Relaxed structures from a DFT study of Mo on W's site at the ⟨100⟩ edge dislocation in W (Im-3m)

They can include metastable forms and reference structures, such as a clean host or a free molecule. Learned potentials proposed many of the starting structures, and made any amorphous part.

The defect in the dipole's cell (MoW587), relaxed in PBEsol with the first 382 atoms held:
588
Lattice="33.445 0 0 0.0809 31.2054 2.2307 0 0 8.9226" pbc="T T T"
W 15.821 0.064 2.232
W 12.425 0.322 2.232
W 24.232 1.835 2.231
W 20.968 1.888 2.232
W 27.504 1.912 2.231
W 30.802 2.045 2.232
W 17.658 2.068 2.232
W 0.664 2.185 2.232
W 3.999 2.333 2.232
W 14.274 2.309 2.232
W 7.396 2.539 2.232
W 10.779 2.627 2.232
W 22.636 4.068 2.231
W 25.859 4.076 2.231
W 19.402 4.161 2.232
W 29.096 4.163 2.231
W 16.137 4.323 2.232
W 32.348 4.284 2.231
W 2.171 4.414 2.232
W 12.809 4.541 2.233
W 5.481 4.56 2.232
W 8.957 4.834 2.232
W 21.084 6.326 2.231
W 24.266 6.288 2.231
W 27.449 6.329 2.231
W 17.896 6.437 2.232
W 30.641 6.422 2.231
W 0.392 6.541 2.232
W 14.69 6.59 2.232
W 3.595 6.667 2.232
W 11.393 6.681 2.233
W 6.807 6.814 2.232
W 22.718 8.534 2.231
W 25.854 8.534 2.232
W 19.59 8.608 2.232
W 28.993 8.598 2.231
W 16.487 8.743 2.232
W 32.126 8.707 2.232
W 1.792 8.837 2.232
W 13.454 8.913 2.232
W 4.85 8.987 2.232
W 7.802 9.185 2.233
W 10.563 9.183 2.232
W 21.205 10.814 2.231
W 24.3 10.77 2.231
W 27.401 10.803 2.231
W 18.135 10.932 2.232
W 30.495 10.9 2.231
W 0.12 11.032 2.232
W 15.109 11.109 2.232
W 3.159 11.185 2.232
W 12.132 11.34 2.232
W 6.156 11.366 2.233
W 9.147 11.52 2.232
W 22.769 13.034 2.231
W 25.846 13.027 2.231
W 19.71 13.134 2.232
W 28.918 13.105 2.231
W 31.969 13.237 2.232
W 16.683 13.304 2.232
W 13.679 13.516 2.232
W 21.245 15.331 2.231
W 24.306 15.262 2.231
W 27.367 15.314 2.231
W 30.408 15.446 2.232
W 18.22 15.505 2.232
W 15.21 15.702 2.232
W 22.773 17.513 2.232
W 25.827 17.508 2.231
W 28.854 17.647 2.232
W 19.751 17.691 2.232
W 16.747 17.902 2.232
W 24.283 19.686 2.232
W 27.274 19.84 2.231
W 21.297 19.866 2.232
W 18.321 20.097 2.232
W 22.867 22.024 2.232
W 25.628 22.022 2.231
W 19.975 22.294 2.232
W 16.943 22.464 2.232
W 26.622 24.393 2.232
W 22.036 24.525 2.231
W 18.74 24.617 2.232
W 24.471 26.372 2.232
W 27.949 26.646 2.232
W 20.621 26.665 2.232
W 17.293 26.883 2.232
W 22.651 28.58 2.232
W 26.033 28.667 2.232
W 19.156 28.898 2.232
W 29.43 28.874 2.232
W 15.771 29.138 2.232
W 24.314 30.817 2.231
W 21.004 30.885 2.232
W 27.634 30.936 2.232
W 17.608 31.142 2.232
W 30.98 31.095 2.232
W 14.101 0.205 4.463
W 22.601 1.844 4.462
W 25.863 1.861 4.462
W 19.317 1.969 4.462
W 29.15 1.976 4.462
W 32.454 2.115 4.462
W 15.971 2.182 4.463
W 2.324 2.257 4.463
W 5.684 2.424 4.463
W 12.457 2.529 4.462
W 9.075 2.605 4.463
W 21.022 4.102 4.462
W 24.245 4.059 4.462
W 27.475 4.113 4.462
W 17.77 4.238 4.462
W 30.719 4.221 4.462
W 0.532 4.348 4.462
W 14.488 4.428 4.463
W 3.808 4.481 4.462
W 7.179 4.674 4.463
W 10.594 4.912 4.462
W 22.674 6.297 4.462
W 25.855 6.3 4.462
W 19.489 6.374 4.462
W 29.042 6.37 4.462
W 16.29 6.512 4.463
W 32.237 6.48 4.462
W 1.988 6.603 4.462
W 5.187 6.731 4.463
W 13.061 6.655 4.463
W 8.479 6.904 4.462
W 24.284 8.525 4.462
W 21.151 8.563 4.462
W 27.423 8.559 4.462
W 30.56 8.65 4.462
W 18.032 8.67 4.462
W 0.24 8.77 4.463
W 14.951 8.826 4.463
W 3.329 8.908 4.463
W 11.968 9.009 4.462
W 6.335 9.067 4.464
W 9.197 9.36 4.463
W 22.75 10.782 4.462
W 25.85 10.777 4.462
W 28.95 10.845 4.462
W 19.666 10.865 4.462
W 16.614 11.014 4.463
W 32.033 10.962 4.462
W 1.644 11.107 4.463
W 13.614 11.212 4.463
W 4.661 11.273 4.463
W 7.637 11.475 4.463
W 10.658 11.481 4.463
W 24.307 13.019 4.462
W 21.236 13.073 4.462
W 27.384 13.057 4.462
W 18.192 13.211 4.462
W 30.446 13.166 4.462
W 0.043 13.313 4.463
W 15.179 13.408 4.463
W 12.176 13.619 4.463
W 22.773 15.28 4.462
W 25.84 15.273 4.462
W 19.729 15.409 4.462
W 28.889 15.375 4.462
W 16.715 15.603 4.463
W 24.299 17.484 4.462
W 21.254 17.587 4.462
W 27.344 17.567 4.462
W 18.251 17.799 4.463
W 22.772 19.725 4.462
W 25.793 19.731 4.462
W 28.769 19.934 4.463
W 19.815 19.994 4.463
W 16.815 20.193 4.462
W 24.233 21.846 4.462
W 27.095 22.14 4.462
W 21.462 22.197 4.463
W 18.479 22.38 4.463
W 24.951 24.303 4.463
W 28.242 24.476 4.462
W 20.368 24.551 4.462
W 17.139 24.695 4.463
W 22.834 26.295 4.463
W 26.25 26.533 4.463
W 18.942 26.778 4.462
W 24.354 28.601 4.462
W 20.972 28.678 4.463
W 27.746 28.783 4.462
W 17.459 29.025 4.463
W 22.663 30.819 4.462
W 25.969 30.86 4.463
W 19.329 31.001 4.462
W 29.31 31.017 4.463
W 15.821 0.064 6.694
W 12.425 0.322 6.694
W 24.232 1.835 6.693
W 20.968 1.888 6.693
W 27.504 1.912 6.693
W 30.802 2.045 6.693
W 17.658 2.068 6.693
W 0.664 2.185 6.693
W 3.999 2.333 6.693
W 14.274 2.309 6.694
W 7.396 2.539 6.694
W 10.779 2.627 6.694
W 22.636 4.068 6.693
W 25.859 4.076 6.693
W 19.402 4.161 6.693
W 29.096 4.163 6.693
W 16.137 4.323 6.693
W 32.348 4.284 6.693
W 2.171 4.414 6.693
W 12.809 4.541 6.694
W 5.481 4.56 6.694
W 8.957 4.834 6.694
W 21.084 6.326 6.693
W 24.266 6.288 6.693
W 27.449 6.329 6.693
W 17.896 6.437 6.693
W 30.641 6.422 6.693
W 0.392 6.541 6.693
W 14.69 6.59 6.693
W 3.595 6.667 6.693
W 11.393 6.681 6.694
W 6.807 6.814 6.693
W 22.718 8.534 6.693
W 25.854 8.534 6.693
W 19.59 8.608 6.693
W 28.993 8.598 6.693
W 16.487 8.743 6.693
W 32.126 8.707 6.693
W 1.792 8.837 6.693
W 13.454 8.913 6.693
W 4.85 8.987 6.694
W 7.802 9.185 6.694
W 10.563 9.183 6.694
W 21.205 10.814 6.693
W 24.3 10.77 6.692
W 27.401 10.803 6.693
W 18.135 10.932 6.693
W 30.495 10.9 6.693
W 0.12 11.032 6.693
W 15.109 11.109 6.693
W 3.159 11.185 6.693
W 12.132 11.34 6.693
W 6.156 11.366 6.694
W 9.147 11.52 6.694
W 22.769 13.034 6.693
W 25.846 13.027 6.693
W 19.71 13.134 6.693
W 28.918 13.105 6.693
W 31.969 13.237 6.693
W 16.683 13.304 6.693
W 13.679 13.516 6.694
W 21.245 15.331 6.693
W 24.306 15.262 6.693
W 27.367 15.314 6.692
W 30.408 15.446 6.693
W 18.22 15.505 6.693
W 15.21 15.702 6.693
W 22.773 17.513 6.693
W 25.827 17.508 6.693
W 28.854 17.647 6.693
W 19.751 17.691 6.693
W 16.747 17.902 6.693
W 24.283 19.686 6.693
W 27.274 19.84 6.693
W 21.297 19.866 6.693
W 18.321 20.097 6.693
W 22.867 22.024 6.693
W 25.628 22.022 6.692
W 19.975 22.294 6.693
W 16.943 22.464 6.693
W 26.622 24.393 6.693
W 22.036 24.525 6.692
W 18.74 24.617 6.693
W 24.471 26.372 6.693
W 27.949 26.646 6.693
W 20.621 26.665 6.693
W 17.293 26.883 6.693
W 22.651 28.58 6.693
W 26.033 28.667 6.693
W 19.156 28.898 6.693
W 29.43 28.874 6.694
W 15.771 29.138 6.694
W 24.314 30.817 6.693
W 21.004 30.885 6.693
W 27.634 30.936 6.693
W 17.608 31.142 6.693
W 30.98 31.095 6.693
W 14.101 0.205 8.925
W 22.601 1.844 8.924
W 25.863 1.861 8.924
W 19.317 1.969 8.924
W 29.15 1.976 8.924
W 32.454 2.115 8.924
W 15.971 2.182 8.924
W 2.324 2.257 8.924
W 5.684 2.424 8.925
W 12.457 2.529 8.924
W 9.075 2.605 8.925
W 21.022 4.102 8.924
W 24.245 4.059 8.924
W 27.475 4.113 8.924
W 17.77 4.238 8.924
W 30.719 4.221 8.924
W 0.532 4.348 8.924
W 14.488 4.428 8.925
W 3.808 4.481 8.924
W 7.179 4.674 8.924
W 10.594 4.912 8.924
W 22.674 6.297 8.924
W 25.855 6.3 8.924
W 19.489 6.374 8.924
W 29.042 6.37 8.923
W 16.29 6.512 8.924
W 32.237 6.48 8.924
W 1.988 6.603 8.924
W 5.187 6.731 8.925
W 13.061 6.655 8.925
W 8.479 6.904 8.924
W 24.284 8.525 8.924
W 21.151 8.563 8.924
W 27.423 8.559 8.924
W 30.56 8.65 8.924
W 18.032 8.67 8.924
W 0.24 8.77 8.924
W 14.951 8.826 8.924
W 3.329 8.908 8.924
W 11.968 9.009 8.924
W 6.335 9.067 8.925
W 9.196 9.36 8.925
W 22.75 10.782 8.924
W 25.85 10.777 8.924
W 28.95 10.845 8.924
W 19.666 10.865 8.924
W 16.614 11.014 8.925
W 32.033 10.962 8.924
W 1.644 11.107 8.925
W 13.614 11.212 8.924
W 4.661 11.273 8.925
W 7.637 11.475 8.925
W 10.658 11.481 8.925
W 24.307 13.019 8.924
W 21.236 13.073 8.924
W 27.384 13.057 8.924
W 18.192 13.211 8.924
W 30.446 13.166 8.924
W 0.043 13.313 8.925
W 15.179 13.408 8.924
W 12.176 13.619 8.925
W 22.773 15.28 8.924
W 25.84 15.273 8.924
W 19.729 15.409 8.924
W 28.889 15.375 8.924
W 16.715 15.603 8.924
W 24.299 17.484 8.923
W 21.254 17.587 8.923
W 27.344 17.567 8.923
W 18.251 17.799 8.923
W 22.772 19.725 8.923
W 25.793 19.731 8.923
W 28.769 19.934 8.923
W 19.815 19.994 8.923
W 16.815 20.193 8.923
W 24.233 21.846 8.923
W 27.095 22.14 8.923
W 21.462 22.197 8.924
W 18.479 22.38 8.923
W 24.951 24.303 8.924
W 28.242 24.476 8.923
W 20.368 24.551 8.923
W 17.139 24.695 8.923
W 22.834 26.295 8.924
W 26.25 26.533 8.923
W 18.942 26.778 8.923
W 24.354 28.601 8.923
W 20.972 28.678 8.924
W 27.746 28.783 8.923
W 17.459 29.025 8.923
W 22.663 30.819 8.923
W 25.969 30.86 8.923
W 19.329 31.001 8.923
W 29.31 31.017 8.923
W 2.45 0.112 2.232
W 5.795 0.27 2.232
W 9.115 0.389 2.233
W 1.557 13.393 2.232
W 4.576 13.559 2.232
W 7.603 13.698 2.233
W 10.657 13.694 2.233
W 33.437 15.603 2.232
W 3.022 15.76 2.232
W 6.063 15.893 2.233
W 9.124 15.944 2.233
W 12.184 15.876 2.232
W 31.873 17.815 2.232
W 1.461 17.97 2.232
W 4.512 18.102 2.233
W 13.719 18.073 2.232
W 7.584 18.179 2.233
W 10.66 18.173 2.232
W 30.271 20.022 2.232
W 33.31 20.174 2.232
W 2.936 20.307 2.233
W 15.295 20.275 2.232
W 6.028 20.404 2.233
W 9.129 20.438 2.233
W 12.224 20.393 2.232
W 28.579 22.219 2.232
W 31.638 22.37 2.232
W 1.304 22.499 2.232
W 4.438 22.609 2.235
W 13.839 22.599 2.232
W 7.574 22.673 2.235
W 10.711 22.672 2.232
W 29.834 24.54 2.232
W 33.038 24.666 2.232
W 2.79 24.783 2.233
W 15.533 24.769 2.232
W 5.981 24.877 2.233
W 9.163 24.918 2.233
W 12.345 24.88 2.232
W 31.258 26.793 2.232
W 1.082 26.922 2.232
W 4.334 27.044 2.233
W 14.027 27.045 2.232
W 7.571 27.13 2.233
W 10.793 27.138 2.232
W 32.765 29.022 2.232
W 2.627 29.162 2.232
W 5.925 29.295 2.233
W 12.461 29.318 2.232
W 9.197 29.371 2.233
W 0.783 0.036 4.463
W 4.119 0.189 4.463
W 7.46 0.345 4.463
W 10.766 0.387 4.463
W 3.068 13.475 4.463
W 6.086 13.639 4.463
W 9.131 13.722 4.463
W 31.923 15.524 4.463
W 1.507 15.684 4.463
W 4.54 15.832 4.463
W 13.7 15.798 4.463
W 7.59 15.934 4.463
W 10.656 15.927 4.463
W 30.362 17.732 4.463
W 33.387 17.894 4.462
W 2.984 18.041 4.463
W 15.238 17.996 4.462
W 12.194 18.134 4.463
W 6.046 18.151 4.463
W 9.122 18.189 4.463
W 31.786 20.1 4.462
W 1.397 20.244 4.463
W 13.763 20.342 4.463
W 4.481 20.364 4.463
W 7.577 20.433 4.463
W 10.679 20.425 4.463
W 30.101 22.299 4.462
W 33.19 22.437 4.463
W 15.398 22.537 4.463
W 2.87 22.557 4.463
Mo 6.007 22.647 4.463
W 12.279 22.644 4.463
W 9.146 22.681 4.463
W 31.441 24.603 4.463
W 1.193 24.726 4.463
W 4.389 24.834 4.464
W 13.94 24.833 4.462
W 7.573 24.904 4.463
W 10.755 24.91 4.463
W 29.621 26.726 4.463
W 32.898 26.858 4.463
W 2.712 26.984 4.463
W 15.66 26.969 4.463
W 5.955 27.092 4.463
W 9.184 27.147 4.463
W 12.408 27.104 4.463
W 31.105 28.95 4.462
W 0.976 29.091 4.463
W 4.28 29.231 4.463
W 14.112 29.237 4.463
W 7.566 29.345 4.463
W 10.828 29.363 4.463
W 32.647 31.17 4.462
W 2.45 0.112 6.693
W 5.795 0.27 6.694
W 9.115 0.389 6.694
W 1.557 13.392 6.694
W 4.576 13.559 6.694
W 7.603 13.698 6.694
W 10.657 13.694 6.694
W 33.437 15.603 6.693
W 3.022 15.76 6.694
W 6.063 15.893 6.694
W 9.124 15.944 6.694
W 12.184 15.875 6.694
W 31.873 17.814 6.693
W 1.46 17.97 6.694
W 4.512 18.102 6.694
W 13.719 18.073 6.693
W 7.584 18.18 6.693
W 10.66 18.173 6.694
W 30.271 20.022 6.693
W 33.31 20.174 6.693
W 2.936 20.307 6.693
W 15.295 20.275 6.693
W 6.029 20.404 6.694
W 9.129 20.438 6.693
W 12.224 20.393 6.694
W 28.579 22.22 6.693
W 31.638 22.37 6.694
W 1.304 22.499 6.694
W 4.438 22.609 6.691
W 13.839 22.599 6.694
W 7.574 22.673 6.692
W 10.711 22.672 6.694
W 29.834 24.54 6.693
W 33.038 24.666 6.694
W 2.79 24.783 6.693
W 15.533 24.769 6.693
W 5.981 24.877 6.694
W 9.163 24.918 6.693
W 12.345 24.88 6.694
W 31.258 26.793 6.693
W 1.082 26.922 6.694
W 4.334 27.043 6.694
W 14.027 27.045 6.693
W 7.57 27.13 6.694
W 10.793 27.138 6.694
W 32.765 29.022 6.693
W 2.627 29.162 6.693
W 5.925 29.295 6.694
W 12.461 29.319 6.694
W 9.197 29.371 6.694
W 0.782 0.036 8.924
W 4.119 0.189 8.924
W 7.46 0.345 8.924
W 10.766 0.387 8.925
W 3.068 13.475 8.924
W 6.086 13.639 8.925
W 9.131 13.722 8.925
W 31.923 15.523 8.924
W 1.507 15.683 8.924
W 4.54 15.832 8.925
W 13.7 15.798 8.924
W 7.59 15.934 8.925
W 10.656 15.927 8.924
W 30.362 17.732 8.924
W 33.387 17.894 8.924
W 2.984 18.04 8.924
W 15.238 17.996 8.924
W 6.046 18.149 8.925
W 12.194 18.134 8.924
W 9.122 18.188 8.924
W 31.786 20.1 8.924
W 1.397 20.244 8.924
W 13.763 20.342 8.924
W 4.48 20.362 8.924
W 7.579 20.43 8.924
W 10.679 20.424 8.925
W 30.101 22.299 8.924
W 33.19 22.437 8.924
W 15.398 22.537 8.924
W 2.871 22.557 8.925
W 6.007 22.647 8.925
W 12.278 22.643 8.924
W 9.144 22.681 8.924
W 31.441 24.603 8.924
W 1.194 24.726 8.924
W 4.387 24.836 8.925
W 13.94 24.833 8.924
W 7.574 24.906 8.925
W 10.755 24.91 8.925
W 29.621 26.726 8.924
W 32.898 26.858 8.924
W 2.711 26.985 8.924
W 15.66 26.969 8.924
W 5.955 27.094 8.925
W 9.184 27.148 8.925
W 12.408 27.104 8.924
W 31.105 28.95 8.924
W 0.975 29.091 8.924
W 4.279 29.231 8.924
W 14.112 29.237 8.924
W 7.566 29.346 8.924
W 10.828 29.363 8.925
W 32.647 31.17 8.924

The defect in the perfect supercell (MoW251), relaxed in PBEsol with the first 46 atoms held:
252
Lattice="22.0824 0 0 11.0412 20.0759 0 0 0 8.9226" pbc="T T T"
W 11.041 2.231 0
W 11.041 6.692 0
W 6.309 8.923 0
W 9.464 8.923 0
W 12.619 8.923 0
W 15.773 8.923 0
W 20.505 11.153 0
W 23.66 11.153 0
W 22.082 13.384 0
W 22.082 17.845 0
W 11.041 0 2.231
W 11.041 4.461 2.231
W 9.464 6.692 2.231
W 12.619 6.692 2.231
W 7.887 8.923 2.231
W 11.041 8.923 2.231
W 14.196 8.923 2.231
W 18.928 11.153 2.231
W 22.082 11.153 2.231
W 25.237 11.153 2.231
W 20.505 13.384 2.231
W 23.66 13.384 2.231
W 22.082 15.615 2.231
W 11.041 2.231 4.461
W 11.041 6.692 4.461
W 6.309 8.923 4.461
W 9.464 8.923 4.461
W 12.619 8.923 4.461
W 15.773 8.923 4.461
W 20.505 11.153 4.461
W 23.66 11.153 4.461
W 22.082 13.384 4.461
W 22.082 17.845 4.461
W 11.041 0 6.692
W 11.041 4.461 6.692
W 9.464 6.692 6.692
W 12.619 6.692 6.692
W 7.887 8.923 6.692
W 11.041 8.923 6.692
W 14.196 8.923 6.692
W 18.928 11.153 6.692
W 22.082 11.153 6.692
W 25.237 11.153 6.692
W 20.505 13.384 6.692
W 23.66 13.384 6.692
W 22.082 15.615 6.692
Mo 0 0.001 -0.001
W 3.154 0 -0.001
W 6.309 0 -0.001
W 9.464 0 0
W 12.618 0 0
W 15.773 0 0
W 18.928 0 -0.001
W 1.575 2.228 -0.001
W 4.731 2.23 0
W 7.886 2.231 0
W 14.196 2.231 0
W 17.351 2.231 0
W 20.507 2.228 0
W 3.154 4.46 0
W 6.309 4.461 0
W 9.464 4.461 0
W 12.618 4.461 0
W 15.773 4.461 0
W 18.928 4.46 0
W 22.082 4.46 0
W 4.732 6.691 0
W 7.886 6.692 0
W 14.196 6.692 0
W 17.351 6.691 0
W 20.505 6.691 0
W 23.66 6.691 0
W 18.928 8.922 0
W 22.082 8.922 0
W 25.237 8.922 0
W 7.887 11.154 0
W 11.041 11.154 0
W 14.196 11.154 0
W 17.35 11.153 0
W 26.814 11.153 0
W 9.464 13.385 0
W 12.618 13.385 0
W 15.773 13.385 0
W 18.927 13.384 0
W 25.237 13.384 0
W 28.392 13.385 0
W 11.041 15.617 -0.001
W 14.195 15.616 -0.001
W 17.35 15.615 0
W 20.505 15.615 0
W 23.66 15.615 0
W 26.814 15.615 0
W 29.97 15.616 0
W 12.617 17.848 -0.001
W 15.772 17.846 -0.001
W 18.927 17.845 0
W 25.237 17.846 0
W 28.392 17.846 -0.001
W 31.548 17.849 -0.001
W 1.575 0 2.228
W 4.731 0 2.23
W 7.886 0 2.231
W 14.196 0 2.231
W 17.351 0 2.23
W 20.507 0 2.228
W 3.154 2.23 2.229
W 6.309 2.231 2.23
W 9.464 2.231 2.231
W 12.619 2.231 2.231
W 15.773 2.231 2.231
W 18.929 2.23 2.23
W 22.082 2.23 2.23
W 4.732 4.461 2.23
W 7.886 4.461 2.231
W 14.196 4.461 2.231
W 17.351 4.461 2.231
W 20.505 4.461 2.23
W 23.66 4.461 2.23
W 6.309 6.692 2.231
W 15.773 6.692 2.231
W 18.928 6.692 2.23
W 22.082 6.692 2.23
W 25.237 6.692 2.23
W 17.351 8.922 2.231
W 20.505 8.922 2.231
W 23.66 8.922 2.231
W 26.814 8.922 2.231
W 6.309 11.154 2.231
W 9.464 11.154 2.231
W 12.618 11.154 2.231
W 15.773 11.154 2.231
W 7.886 13.384 2.23
W 11.041 13.384 2.23
W 14.196 13.384 2.23
W 17.35 13.384 2.231
W 26.814 13.384 2.231
W 9.464 15.615 2.23
W 12.618 15.615 2.23
W 15.773 15.615 2.23
W 18.927 15.615 2.231
W 25.237 15.615 2.231
W 28.392 15.616 2.23
W 11.041 17.846 2.23
W 14.195 17.846 2.229
W 17.35 17.845 2.23
W 20.505 17.845 2.231
W 23.66 17.845 2.231
W 26.814 17.846 2.231
W 29.97 17.846 2.229
W 0 0 4.461
W 3.153 0 4.461
W 6.309 0 4.461
W 9.464 0 4.461
W 12.618 0 4.461
W 15.773 0 4.461
W 18.93 0 4.461
W 1.577 2.23 4.461
W 4.731 2.231 4.461
W 7.886 2.231 4.461
W 14.196 2.231 4.461
W 17.351 2.231 4.461
W 20.506 2.231 4.461
W 3.155 4.461 4.461
W 6.309 4.461 4.461
W 9.464 4.461 4.461
W 12.619 4.461 4.461
W 15.773 4.461 4.461
W 18.928 4.461 4.461
W 22.082 4.462 4.461
W 4.732 6.692 4.461
W 7.886 6.692 4.461
W 14.196 6.692 4.461
W 17.351 6.692 4.461
W 20.505 6.692 4.461
W 23.66 6.692 4.461
W 18.928 8.922 4.461
W 22.082 8.922 4.461
W 25.237 8.922 4.461
W 7.887 11.154 4.461
W 11.041 11.154 4.461
W 14.196 11.154 4.461
W 17.35 11.153 4.461
W 26.814 11.153 4.461
W 9.464 13.384 4.461
W 12.618 13.384 4.461
W 15.773 13.384 4.461
W 18.927 13.384 4.461
W 25.237 13.384 4.461
W 28.392 13.385 4.461
W 11.041 15.615 4.461
W 14.196 15.615 4.461
W 17.35 15.615 4.461
W 20.505 15.615 4.461
W 23.66 15.615 4.461
W 26.814 15.615 4.461
W 29.969 15.615 4.461
W 12.618 17.846 4.46
W 15.773 17.845 4.461
W 18.927 17.845 4.461
W 25.237 17.845 4.461
W 28.392 17.846 4.461
W 31.546 17.846 4.461
W 1.575 0 6.693
W 4.731 0 6.691
W 7.886 0 6.692
W 14.196 0 6.692
W 17.351 0 6.691
W 20.507 0 6.694
W 3.154 2.23 6.692
W 6.309 2.231 6.692
W 9.464 2.231 6.692
W 12.618 2.231 6.692
W 15.773 2.231 6.692
W 18.929 2.23 6.692
W 22.083 2.231 6.691
W 4.732 4.461 6.692
W 7.886 4.461 6.692
W 14.196 4.461 6.692
W 17.351 4.461 6.692
W 20.505 4.461 6.692
W 23.66 4.461 6.692
W 6.309 6.692 6.692
W 15.773 6.692 6.692
W 18.928 6.692 6.692
W 22.082 6.692 6.692
W 25.237 6.692 6.692
W 17.35 8.922 6.692
W 20.505 8.922 6.692
W 23.66 8.922 6.692
W 26.814 8.922 6.692
W 6.309 11.154 6.692
W 9.464 11.154 6.692
W 12.618 11.154 6.692
W 15.773 11.154 6.692
W 7.886 13.384 6.692
W 11.041 13.385 6.692
W 14.196 13.384 6.692
W 17.35 13.384 6.692
W 26.814 13.384 6.692
W 9.464 15.616 6.692
W 12.618 15.615 6.692
W 15.773 15.615 6.692
W 18.927 15.615 6.692
W 25.237 15.615 6.692
W 28.392 15.616 6.692
W 11.041 17.846 6.691
W 14.195 17.846 6.692
W 17.35 17.846 6.692
W 20.505 17.845 6.692
W 23.66 17.845 6.692
W 26.814 17.846 6.692
W 29.97 17.847 6.692
